Relaxed structures: In0.625Ga0.375Sb/In0.25Al0.75As0.25Sb0.75 on In0.25Al0.75Sb(001)

Each layer is strained to the substrate's lattice, and an alloy is one quasirandom cell.

Bulk In0.25Al0.75As0.25Sb0.75, strained in its (001) plane (12 Al, 4 As, 4 In and 12 Sb atoms), relaxed in r2SCAN+rVV10:
32
Lattice="8.8459 0 0 0 8.8459 0 0 0 11.9979" pbc="T T T"
In 4.535 8.82 0.824
Al 0.082 4.465 0.896
Al 4.345 4.463 0.854
In 8.711 8.818 0.897
As 2.249 4.527 2.245
Sb 6.601 4.436 2.332
Sb 2.238 8.759 2.38
As 6.579 8.837 2.499
Al 6.516 2.141 3.8
In 2.31 2.329 3.791
Al 2.331 6.516 3.789
Al 6.515 6.704 3.796
As 4.436 6.615 5.201
Sb 8.836 6.621 5.17
As 4.518 2.214 5.293
Sb 8.756 2.211 5.271
Al 4.474 4.437 6.548
Al 4.444 8.818 6.559
Al 8.809 4.447 6.702
Al 8.836 8.809 6.711
Sb 2.251 4.495 8.067
Sb 2.252 8.764 8.108
Sb 6.603 4.433 8.167
Sb 6.604 8.838 8.213
In 2.222 2.215 9.705
Al 6.624 2.256 9.715
Al 2.229 6.62 9.688
Al 6.623 6.596 9.707
Sb 4.428 6.546 11.202
Sb 8.844 6.554 11.212
Sb 4.502 2.31 11.306
Sb 8.768 2.302 11.32

A superlattice of the two layers (17 Al, 8 As, 7 Ga, 24 In and 40 Sb atoms), relaxed in r2SCAN:
96
Lattice="8.8459 0 0 0 8.8459 0 0 0 37.4685" pbc="T T T"
Ga 4.465 4.434 0.651
In 4.401 8.823 0.658
In 0.041 8.812 0.835
In 8.819 4.444 0.895
Sb 2.379 4.417 2.32
Sb 6.47 4.444 2.37
Sb 6.595 8.821 2.408
Sb 2.271 8.843 2.481
In 6.568 2.226 4.054
In 2.289 2.263 4.112
In 2.292 6.576 4.109
In 6.566 6.615 4.101
Sb 8.824 2.314 5.706
Sb 8.836 6.527 5.719
Sb 4.459 2.207 5.88
Sb 4.445 6.634 5.898
In 8.805 0.001 7.308
Ga 8.8 4.418 7.313
Ga 4.462 0.002 7.368
Ga 4.456 4.416 7.36
Sb 2.301 0 8.845
Sb 2.197 4.419 8.752
Sb 6.634 4.422 8.912
Sb 6.542 8.845 9.007
In 2.245 2.238 10.486
Ga 6.597 2.242 10.471
In 2.245 6.605 10.487
Ga 6.596 6.603 10.474
Sb 8.747 2.195 11.999
Sb 8.746 6.653 12.006
Sb 4.518 2.302 12.127
Sb 4.519 6.544 12.134
In 8.778 0.005 13.731
Ga 4.456 4.419 13.716
In 8.835 4.42 13.666
In 4.485 0.005 13.756
Sb 2.293 4.425 15.264
Sb 6.57 4.41 15.288
Sb 2.197 0.005 15.367
Sb 6.645 0.02 15.528
In 2.205 2.241 17.036
In 2.208 6.613 17.031
In 6.64 2.317 17.124
In 6.64 6.54 17.066
Sb 4.42 6.54 18.729
Sb 0.028 2.334 18.814
Sb 4.393 2.326 18.768
Sb 0.003 6.53 18.771
Al 4.317 4.451 20.35
In 4.519 8.842 20.298
Al 0.109 4.453 20.43
In 8.725 8.839 20.373
Sb 6.592 4.418 21.808
As 2.257 4.528 21.78
Sb 2.239 8.756 21.88
As 6.576 0.007 21.962
Al 6.512 2.139 23.291
In 2.313 2.32 23.301
Al 2.335 6.522 23.298
Al 6.511 6.706 23.257
As 4.447 6.619 24.69
Sb 8.826 6.623 24.651
As 4.524 2.212 24.793
Sb 8.75 2.211 24.762
Al 4.478 4.44 26.04
Al 4.45 8.818 26.05
Al 8.805 4.45 26.185
Al 8.83 8.808 26.193
Sb 2.247 4.497 27.55
Sb 2.249 8.762 27.582
Sb 6.607 4.433 27.658
Sb 6.607 8.838 27.697
In 2.219 2.209 29.186
Al 6.627 2.251 29.198
Al 2.224 6.625 29.167
Al 6.626 6.601 29.188
Sb 4.427 6.553 30.671
Sb 8.843 6.57 30.693
Sb 4.505 2.303 30.781
Sb 8.766 2.288 30.806
Al 0.077 4.468 32.348
Al 4.349 4.465 32.308
In 4.533 8.817 32.304
In 8.708 8.815 32.411
As 2.245 4.526 33.672
Sb 6.603 4.443 33.786
Sb 2.252 8.755 33.882
As 6.557 8.83 34.008
In 2.316 2.36 35.247
Al 2.34 6.477 35.242
Al 6.505 2.165 35.27
Al 6.507 6.678 35.295
Sb 0.017 6.599 36.608
Sb 8.756 2.23 36.693
As 4.51 2.32 36.748
As 4.411 6.512 36.673
